Relaxed structures: P21212 Pd7Se4(010) on C2/c SrSiO3(11-1)

2 cells of Pd7Se4(010) on 1 of SrSiO3(11-1), with [100] along [1-10]; the film is strained by +3.0% and +1.5% in the plane and −3.4% along its normal. The learned potential PET-MAD placed the film on the substrate, for up to three pairs of terminations. DFT then relaxed up to 6 Å on each side of the interface, with the rest of the substrate held and the rest of the film rigid, and the same atoms of each slab alone.

The interface (72 O, 42 Pd, 24 Se, 24 Si and 24 Sr atoms), relaxed in r2SCAN+rVV10:
186
Lattice="7.1017 0 0 -0.0818 10.9422 0 0 0 51.2" pbc="T T F"
O 2.866 5.192 6.622
O 3.139 7.919 7.523
Si 3.394 6.341 7.55
O 5.063 6.262 7.789
Sr 1.751 3.675 8.097
Sr 5.389 8.805 8.15
O 0.516 9.973 8.387
O 6.81 4.489 8.757
Si 6.014 5.825 9.054
O 2.726 5.9 9.072
O 0.778 1.711 9.286
Si 0.359 0.181 9.441
O 6.703 7.186 9.554
O 5.786 0.215 9.674
Sr 1.844 8.245 9.74
Sr 5.508 2.799 10.072
O 5.002 5.372 10.309
O 4.089 9.213 10.331
O 3.049 3.68 10.389
Si 3.348 5.262 10.456
Si 4.751 10.546 10.908
O 0.933 10.626 10.903
O 4.061 0.874 11.47
O 2.963 6.241 11.639
Sr 1.945 1.974 11.822
Sr 5.394 7.397 11.95
O 5.778 10.067 12.127
O 6.55 2.956 12.174
Si 0.339 10.011 12.341
O 0.718 8.472 12.412
O 6.49 5.61 13.2
Si 6.874 4.065 13.271
O 0.755 0.148 13.476
O 1.429 4.017 13.491
Sr 1.819 6.657 13.697
Sr 5.349 1.146 13.796
O 4.256 7.715 14.086
O 3.203 2.249 14.208
Si 2.445 3.549 14.733
O 6.235 3.499 14.707
O 4.216 10.338 15.14
Si 3.869 8.786 15.199
O 3.139 4.88 15.274
O 2.214 8.689 15.392
Sr 1.861 0.386 15.669
Sr 5.371 5.857 15.669
O 1.425 3.025 15.947
Si 6.872 2.928 16.14
O 0.5 6.833 16.065
O 6.525 1.375 16.199
Si 1.194 8.165 16.606
O 4.506 8.214 16.632
O 0.436 9.464 17.131
O 6.485 3.998 17.253
Sr 5.392 10.568 17.543
Sr 1.82 5.056 17.641
O 2.211 7.697 17.847
O 2.966 0.623 17.863
O 4.251 6.104 18.139
Si 3.867 7.649 18.067
O 2.921 3.267 18.898
Si 3.306 1.722 18.969
O 4.962 1.674 19.189
O 4.207 8.748 19.174
Sr 5.352 4.315 19.395
Sr 1.699 9.745 19.493
O 0.688 5.372 19.784
O 6.655 10.849 19.905
O 2.666 1.157 20.404
Si 5.978 1.206 20.431
O 0.648 7.995 20.837
Si 0.301 6.443 20.896
O 6.672 2.537 20.971
O 5.747 6.346 21.089
Sr 1.802 3.514 21.367
Sr 5.312 8.985 21.367
O 4.958 0.682 21.645
Si 3.303 0.585 21.838
O 4.033 4.491 21.763
O 2.874 9.975 21.897
Si 4.727 5.822 22.303
O 0.937 5.872 22.329
O 3.969 7.122 22.829
O 2.916 1.656 22.95
Sr 1.823 8.225 23.241
Sr 5.353 2.713 23.339
O 5.744 5.354 23.545
O 6.417 9.223 23.56
O 0.682 3.761 23.836
Si 0.298 5.306 23.765
O 6.433 0.897 24.604
Si 6.745 10.302 24.69
O 0.637 6.405 24.873
O 1.298 10.242 24.912
Sr 1.764 1.944 25.072
Sr 5.211 7.383 25.206
O 4.208 3.08 25.398
O 3.084 8.485 25.596
O 6.131 9.738 26.15
Si 2.317 9.765 26.145
Si 3.791 4.1 26.539
O 4.087 5.674 26.586
O 3.063 0.158 26.708
O 2.143 3.956 26.696
Sr 1.657 6.564 27.038
Sr 5.308 1.129 27.097
O 0.43 2.083 27.391
O 1.325 9.199 27.369
O 6.397 7.579 27.59
Si 6.766 9.127 27.573
Si 1.103 3.443 27.912
O 4.44 3.489 27.932
O 0.313 4.768 28.269
O 6.445 10.18 28.735
Sr 5.41 5.75 28.949
Sr 1.748 0.384 29.009
O 2.102 2.927 29.114
Si 3.733 2.944 29.344
O 4.16 1.395 29.356
Se 3.918 8.263 30.324
O 4.135 4.085 30.375
Pd 6.468 9.028 30.717
Pd 4.805 0.367 31.221
Pd 2.117 6.898 31.456
Pd 2.528 9.577 31.84
Se 6.329 2.315 31.872
Pd 0.179 4.751 31.877
Se 2.623 1.204 32.04
Pd 2.845 4.186 32.046
Pd 4.665 6.541 32.06
Se 6.981 7.164 32.122
Pd 0.4 0.268 32.599
Pd 5.19 9.607 33.167
Pd 5.197 3.975 33.343
Se 1.471 4.046 33.982
Pd 3.132 7.76 34.117
Se 1.331 9.461 34.085
Pd 3.196 2.215 34.235
Pd 6.877 2.223 34.539
Pd 6.735 7.743 34.53
Se 4.862 6.043 34.62
Se 5.02 0.527 34.66
Pd 1.683 5.9 35.52
Pd 1.723 0.383 35.581
Pd 4.001 4.151 35.992
Pd 3.96 9.622 35.992
Pd 6.218 0.484 36.821
Se 6.203 3.215 36.828
Pd 6.177 5.955 36.821
Se 6.162 8.686 36.828
Se 2.652 2.251 36.852
Se 2.612 7.722 36.852
Pd 1.287 4.19 37.657
Pd 1.246 9.661 37.657
Pd 3.594 0.364 38.14
Pd 3.553 5.835 38.14
Se 0.352 0.535 39.027
Se 0.311 6.006 39.027
Pd 5.589 2.221 39.084
Pd 5.548 7.692 39.084
Pd 2.076 2.255 39.522
Pd 2.035 7.726 39.522
Se 3.896 3.958 39.608
Se 3.856 9.429 39.608
Pd 0.028 4.086 40.474
Pd -0.013 9.557 40.474
Pd 4.879 0.335 40.943
Pd 4.838 5.806 40.943
Se 2.636 1.204 41.784
Se 6.227 2.257 41.815
Pd 2.629 4.007 41.772
Se 2.595 6.675 41.784
Se 6.186 7.728 41.815
Pd 2.588 9.478 41.772
Pd 0.486 0.24 42.649
Pd 0.445 5.711 42.649
Pd 5.255 4.191 43.085
Pd 5.214 9.663 43.085
Pd 3.312 2.237 43.88
Pd 3.271 7.708 43.88
Se 1.462 3.904 44.031
Se 1.421 9.375 44.031
Pd 6.791 2.246 44.273
Pd 6.75 7.717 44.273
Se 4.984 0.614 44.573
Se 4.943 6.085 44.573

The strained slab of P21212 Pd7Se4(010) alone (42 Pd and 24 Se atoms), relaxed in r2SCAN+rVV10:
66
Lattice="7.1017 0 0 -0.0818 10.9422 0 0 0 28" pbc="T T F"
Se 3.196 7.548 6.892
Pd -0.024 9.538 7.267
Pd 4.903 0.23 7.717
Se 2.819 1.367 8.159
Se 6.358 2.152 8.185
Pd 0.152 4.569 8.348
Se 6.485 7.47 8.275
Pd 2.72 9.399 8.316
Pd 2.805 3.933 8.351
Pd 4.435 6.142 8.383
Pd 1.71 6.688 8.561
Pd 0.747 0.351 9.124
Pd 5.478 9.38 9.583
Pd 5.19 3.73 9.683
Se 1.449 3.921 10.366
Pd 3.221 2.081 10.53
Se 1.497 9.33 10.501
Pd 3.367 7.651 10.574
Pd 6.959 7.518 10.888
Se 5.085 0.39 11.018
Pd 6.934 2.118 10.981
Se 5.042 5.874 10.966
Pd 1.819 5.757 11.873
Pd 1.844 0.259 11.979
Pd 4.115 4.037 12.374
Pd 4.074 9.508 12.374
Pd 6.332 0.37 13.202
Se 2.767 2.137 13.234
Se 6.317 3.101 13.21
Pd 6.291 5.841 13.202
Se 2.726 7.608 13.234
Se 6.276 8.572 13.21
Pd 1.401 4.076 14.039
Pd 1.36 9.547 14.039
Pd 3.708 0.25 14.521
Pd 3.667 5.721 14.521
Se 0.466 0.421 15.408
Se 0.425 5.892 15.408
Pd 5.703 2.107 15.465
Pd 5.662 7.578 15.465
Pd 2.19 2.141 15.903
Pd 2.149 7.612 15.903
Se 4.011 3.844 15.99
Se 3.97 9.315 15.99
Pd 0.142 3.972 16.856
Pd 0.101 9.443 16.856
Pd 4.993 0.221 17.324
Pd 4.952 5.692 17.324
Se 2.751 1.09 18.166
Se 6.341 2.143 18.196
Pd 2.743 3.893 18.154
Se 2.71 6.561 18.166
Se 6.3 7.614 18.196
Pd 2.702 9.364 18.154
Pd 0.6 0.126 19.031
Pd 0.559 5.597 19.031
Pd 5.369 4.077 19.467
Pd 5.328 9.549 19.467
Pd 3.426 2.123 20.262
Pd 3.385 7.595 20.262
Se 1.576 3.79 20.412
Se 1.535 9.261 20.412
Pd 6.905 2.132 20.655
Pd 6.865 7.603 20.655
Se 5.098 0.499 20.955
Se 5.058 5.971 20.955

The interface (72 O, 42 Pd, 24 Se, 24 Si and 24 Sr atoms), relaxed in r2SCAN+rVV10:
186
Lattice="7.1017 0 0 -0.0818 10.9422 0 0 0 51.84" pbc="T T F"
O 2.866 5.192 6.627
O 3.139 7.919 7.528
Si 3.394 6.341 7.556
O 5.063 6.262 7.794
Sr 1.751 3.675 8.102
Sr 5.389 8.805 8.155
O 0.516 9.973 8.393
O 6.81 4.489 8.763
Si 6.014 5.825 9.059
O 2.726 5.9 9.078
O 0.778 1.711 9.291
Si 0.359 0.181 9.446
O 6.703 7.186 9.56
O 5.786 0.215 9.68
Sr 1.844 8.245 9.745
Sr 5.508 2.799 10.077
O 5.002 5.372 10.315
O 4.089 9.213 10.336
O 3.049 3.68 10.395
Si 3.348 5.262 10.462
Si 4.751 10.546 10.913
O 0.933 10.626 10.908
O 4.061 0.874 11.475
O 2.963 6.241 11.645
Sr 1.945 1.974 11.828
Sr 5.394 7.397 11.955
O 5.778 10.067 12.133
O 6.55 2.956 12.18
Si 0.339 10.011 12.346
O 0.718 8.472 12.417
O 6.49 5.61 13.205
Si 6.874 4.065 13.277
O 0.755 0.148 13.481
O 1.429 4.017 13.497
Sr 1.819 6.657 13.703
Sr 5.349 1.146 13.801
O 4.256 7.715 14.092
O 3.203 2.249 14.213
Si 2.445 3.549 14.738
O 6.235 3.499 14.712
O 4.216 10.338 15.145
Si 3.869 8.786 15.204
O 3.139 4.88 15.279
O 2.214 8.689 15.397
Sr 1.861 0.386 15.675
Sr 5.371 5.857 15.675
O 1.425 3.025 15.953
Si 6.872 2.928 16.145
O 0.5 6.833 16.07
O 6.525 1.375 16.204
Si 1.194 8.165 16.611
O 4.506 8.214 16.637
O 0.436 9.464 17.136
O 6.485 3.998 17.258
Sr 5.392 10.568 17.548
Sr 1.82 5.056 17.647
O 2.966 0.623 17.868
O 2.211 7.697 17.853
O 4.251 6.104 18.144
Si 3.867 7.649 18.073
O 2.921 3.267 18.903
Si 3.306 1.722 18.974
O 4.962 1.674 19.194
O 4.207 8.748 19.179
Sr 5.352 4.315 19.4
Sr 1.699 9.745 19.499
O 0.688 5.372 19.789
O 6.655 10.849 19.911
O 2.666 1.157 20.41
Si 5.978 1.206 20.436
O 0.648 7.995 20.843
Si 0.301 6.443 20.902
O 6.672 2.537 20.977
O 5.747 6.346 21.095
Sr 1.802 3.514 21.372
Sr 5.312 8.985 21.372
O 4.958 0.682 21.65
Si 3.303 0.585 21.843
O 4.033 4.491 21.768
O 2.874 9.975 21.902
Si 4.727 5.822 22.309
O 0.937 5.872 22.335
O 3.969 7.122 22.834
O 2.916 1.656 22.956
Sr 1.823 8.225 23.246
Sr 5.353 2.713 23.344
O 5.744 5.354 23.55
O 6.417 9.223 23.566
O 0.682 3.761 23.842
Si 0.298 5.306 23.77
O 6.452 0.912 24.632
Si 6.756 10.309 24.684
O 0.63 6.41 24.876
O 1.309 10.262 24.89
Sr 1.806 1.981 25.109
Sr 5.225 7.419 25.197
O 4.228 3.159 25.427
O 3.092 8.5 25.562
O 6.148 9.695 26.113
Si 2.337 9.788 26.112
O 3.094 0.183 26.649
Si 3.826 4.191 26.563
O 4.082 5.771 26.589
O 2.184 4.009 26.767
Sr 1.657 6.625 27.006
Sr 5.375 1.14 27.116
O 1.367 9.209 27.352
O 0.531 2.171 27.578
Si 6.793 9.209 27.584
O 6.403 7.668 27.73
Si 1.173 3.569 28.026
O 4.498 3.658 27.973
O 0.346 4.888 28.314
O 6.514 10.371 28.611
Sr 1.762 0.445 28.971
O 4.04 1.398 29.142
Sr 5.461 5.83 29.07
Si 3.847 2.956 29.33
O 2.192 3.242 29.312
O 4.545 3.852 30.458
Se 3.348 7.022 31.375
Pd 1.572 3.175 31.794
Pd 1.528 8.639 31.763
Se 3.285 1.368 31.891
Se 6.901 4.84 32.066
Pd 5.057 8.617 32.131
Se 6.882 10.287 32.055
Pd 5.108 3.035 32.273
Pd 3.107 5.118 32.958
Pd 3.078 10.334 33.182
Pd 0.894 1.155 33.459
Pd 0.829 6.617 33.452
Se 5.838 2.061 34.339
Se 2.211 3.189 34.285
Pd 5.759 4.928 34.329
Se 5.758 7.602 34.279
Pd 5.755 10.333 34.334
Se 2.139 8.492 34.409
Pd 3.594 1.226 35.181
Pd 3.578 6.654 35.153
Pd 1.289 4.999 35.606
Pd 1.252 10.452 35.617
Se 4.525 4.839 36.512
Se 4.484 10.31 36.512
Pd 6.389 3.152 36.569
Pd 6.349 8.623 36.569
Pd 2.801 3.118 37.007
Pd 2.761 8.589 37.007
Se 0.981 1.416 37.094
Se 0.94 6.887 37.094
Pd 4.891 1.277 37.965
Pd 4.85 6.748 37.965
Pd 0.029 5.022 38.455
Pd -0.012 10.493 38.455
Pd 2.251 1.351 39.279
Se 5.782 3.118 39.311
Se 2.23 4.09 39.29
Pd 2.21 6.822 39.279
Se 5.741 8.589 39.311
Se 2.189 9.561 39.29
Pd 4.421 5.061 40.125
Pd 4.38 10.532 40.125
Pd 6.722 1.246 40.575
Pd 6.681 6.717 40.575
Pd 1.609 3.112 41.447
Pd 1.568 8.583 41.447
Se 3.45 1.375 41.485
Se 3.409 6.846 41.485
Pd 5.204 3.1 42.023
Pd 5.163 8.571 42.023
Se 7.064 4.868 42.062
Se 7.023 10.339 42.062
Pd 3.035 4.889 42.934
Pd 2.994 10.36 42.934
Pd 0.746 1.47 43.364
Pd 0.705 6.941 43.364
Pd 5.639 5.146 44.066
Pd 5.598 10.617 44.066
Se 5.607 2.217 44.325
Se 5.566 7.688 44.325
Se 2.157 3.18 44.469
Se 2.116 8.651 44.469
Pd 3.469 1.197 44.866
Pd 3.428 6.668 44.866
Pd 1.139 5.155 45.248
Pd 1.098 10.626 45.248

The strained slab of P21212 Pd7Se4(010) alone (42 Pd and 24 Se atoms), relaxed in r2SCAN+rVV10:
66
Lattice="7.1017 0 0 -0.0818 10.9422 0 0 0 26.88" pbc="T T F"
Se 3.407 1.508 6.578
Se 3.366 6.979 6.578
Pd 1.6 3.146 6.895
Pd 1.559 8.618 6.895
Se 6.905 4.804 7.121
Se 6.863 10.275 7.121
Pd 5.088 3.117 7.28
Pd 5.048 8.588 7.279
Pd 3.115 5.073 8.068
Pd 3.074 10.544 8.068
Pd 0.87 1.128 8.51
Pd 0.83 6.6 8.51
Se 5.811 2.078 9.362
Se 2.214 3.123 9.368
Pd 5.763 4.89 9.395
Se 5.77 7.549 9.361
Se 2.173 8.594 9.368
Pd 5.722 10.361 9.395
Pd 3.594 1.215 10.211
Pd 3.553 6.686 10.211
Pd 1.285 4.985 10.658
Pd 1.244 10.456 10.658
Pd 6.369 3.144 11.613
Se 4.505 4.831 11.555
Pd 6.329 8.616 11.613
Se 4.464 10.302 11.555
Se 0.961 1.408 12.137
Pd 2.781 3.111 12.05
Se 0.92 6.879 12.137
Pd 2.74 8.582 12.05
Pd 4.87 1.27 13.009
Pd 4.83 6.741 13.009
Pd 0.009 5.015 13.498
Pd -0.032 10.486 13.498
Pd 2.231 1.344 14.322
Se 2.21 4.083 14.334
Pd 2.19 6.815 14.322
Se 2.169 9.554 14.334
Se 5.762 3.111 14.354
Se 5.721 8.582 14.354
Pd 4.401 5.053 15.168
Pd 4.36 10.524 15.168
Pd 6.702 1.239 15.618
Pd 6.661 6.71 15.618
Se 3.43 1.367 16.528
Pd 1.589 3.104 16.49
Se 3.389 6.838 16.528
Pd 1.548 8.575 16.49
Pd 5.184 3.093 17.066
Se 7.044 4.861 17.106
Pd 5.143 8.564 17.066
Se 7.003 10.332 17.106
Pd 3.015 4.882 17.977
Pd 2.974 10.353 17.977
Pd 0.726 1.463 18.407
Pd 0.685 6.934 18.407
Pd 5.619 5.138 19.109
Pd 5.578 10.61 19.109
Se 5.587 2.209 19.369
Se 5.546 7.681 19.369
Se 2.137 3.173 19.512
Se 2.096 8.644 19.512
Pd 3.448 1.19 19.909
Pd 3.408 6.661 19.909
Pd 1.119 5.147 20.291
Pd 1.078 10.618 20.291
